Relaxed crystal structures

CsCrBr3 (C2/m), relaxed in r2SCAN+rVV10:
{"group": "C2/m", "cell": {"a": 13.066, "b": 7.483, "c": 6.386, "beta": 91.84}, "sites": [["Cs", "4i", 0.3325, 0, 0.2471], ["Cr", "2a", 0, 0, 0], ["Cr", "2c", 0, 0, 0.5], ["Br", "4i", 0.1661, 0, 0.7161], ["Br", "8j", 0.08, 0.2426, 0.2348]]}

GaCr2VO6 (R3), relaxed in r2SCAN+rVV10:
{"group": "R3", "cell": {"a": 4.969, "c": 13.606}, "sites": [["Cr", "3a", 0, 0, 0.349], ["Cr", "3a", 0, 0, 0.8465], ["V", "3a", 0, 0, 0.1497], ["Ga", "3a", 0, 0, 0.6451], ["O", "9b", 0.3083, 0.0011, 0.2518], ["O", "9b", -0.0056, 0.692, 0.7506]]}

La2FeCrO6 (R-3), relaxed in r2SCAN+rVV10:
{"group": "R-3", "cell": {"a": 5.541, "c": 13.298}, "sites": [["La", "6c", 0, 0, 0.2497], ["Cr", "3a", 0, 0, 0], ["Fe", "3b", 0, 0, 0.5], ["O", "18f", 0.4373, 0.0041, 0.2506]]}

ScCr2VO6 (R3), relaxed in r2SCAN+rVV10:
{"group": "R3", "cell": {"a": 5.051, "c": 13.802}, "sites": [["Cr", "3a", 0, 0, 0.346], ["Cr", "3a", 0, 0, 0.6545], ["V", "3a", 0, 0, 0.1464], ["Sc", "3a", 0, 0, 0.8572], ["O", "9b", 0.288, -0.02, 0.2503], ["O", "9b", 0.687, -0.005, 0.746]]}

CrTiV2O6 (R3), relaxed in r2SCAN+rVV10:
{"group": "R3", "cell": {"a": 4.982, "c": 13.92}, "sites": [["V", "3a", 0, 0, 0.349], ["V", "3a", 0, 0, 0.6571], ["Ti", "3a", 0, 0, 0.1545], ["Cr", "3a", 0, 0, 0.85], ["O", "9b", 0.312, 0.0041, 0.2515], ["O", "9b", 0.6835, -0.0105, 0.7561]]}

FeCr(BO3)2 (R-3), relaxed in r2SCAN+rVV10:
{"group": "R-3", "cell": {"a": 4.596, "c": 14.293}, "sites": [["B", "6c", 0, 0, 0.2518], ["Cr", "3a", 0, 0, 0], ["Fe", "3b", 0, 0, 0.5], ["O", "18f", 0.3019, 0.005, 0.2513]]}

AlCr2VO6 (R3), relaxed in r2SCAN+rVV10:
{"group": "R3", "cell": {"a": 4.906, "c": 13.528}, "sites": [["Cr", "3a", 0, 0, 0.349], ["Cr", "3a", 0, 0, 0.8494], ["V", "3a", 0, 0, 0.1522], ["Al", "3a", 0, 0, 0.6515], ["O", "9b", 0.3081, -0.013, 0.2537], ["O", "9b", -0.0006, 0.6995, 0.7491]]}

MgCr3O6 (R3), relaxed in r2SCAN+rVV10:
{"group": "R3", "cell": {"a": 4.942, "c": 13.504}, "sites": [["Cr", "3a", 0, 0, 0.347], ["Cr", "3a", 0, 0, 0.8433], ["Cr", "3a", 0, 0, 0.1483], ["Mg", "3a", 0, 0, 0.6395], ["O", "9b", 0.3051, 0.0166, 0.246], ["O", "9b", -0.0082, 0.6789, 0.7487]]}

MgCr2MoO6 (R3), relaxed in r2SCAN+rVV10:
{"group": "R3", "cell": {"a": 5.028, "c": 13.837}, "sites": [["Cr", "3a", 0, 0, 0.35], ["Cr", "3a", 0, 0, 0.8493], ["Mo", "3a", 0, 0, 0.1529], ["Mg", "3a", 0, 0, 0.6473], ["O", "9b", 0.3116, 0.0163, 0.2539], ["O", "9b", -0.0134, 0.6836, 0.7549]]}

CrTiO3 (R3c), relaxed in HSE06:
{"group": "R3c", "cell": {"a": 5.076, "c": 13.526}, "sites": [["Cr", "6a", 0, 0, 0.348], ["Ti", "6a", 0, 0, 0.1526], ["O", "18b", 0.3126, 0.0103, 0.2539]]}

FeCr(BO3)2 (R32), relaxed in r2SCAN+rVV10:
{"group": "R32", "cell": {"a": 4.595, "c": 28.606}, "sites": [["Fe", "6c", 0, 0, 0.1246], ["Cr", "6c", 0, 0, 0.3747], ["B", "3a", 0, 0, 0], ["B", "3b", 0, 0, 0.5], ["B", "6c", 0, 0, 0.2514], ["O", "9d", 0.7003, 0, 0], ["O", "9e", 0.7007, 0, 0.5], ["O", "18f", 0.297, -0.0052, 0.2511]]}

FeCr(BO3)2 (P21/c), relaxed in r2SCAN+rVV10:
{"group": "P2_1/c", "cell": {"a": 7.96, "b": 4.593, "c": 5.454, "beta": 119.08}, "sites": [["Fe", "2a", 0, 0, 0], ["Cr", "2d", 0.5, 0, 0.5], ["B", "4e", 0.2529, 0.0004, 0.7523], ["O", "4e", 0.4013, 0.1519, 0.7495], ["O", "4e", 0.1018, 0.1486, 0.7495], ["O", "4e", 0.2539, 0.7009, 0.7561]]}
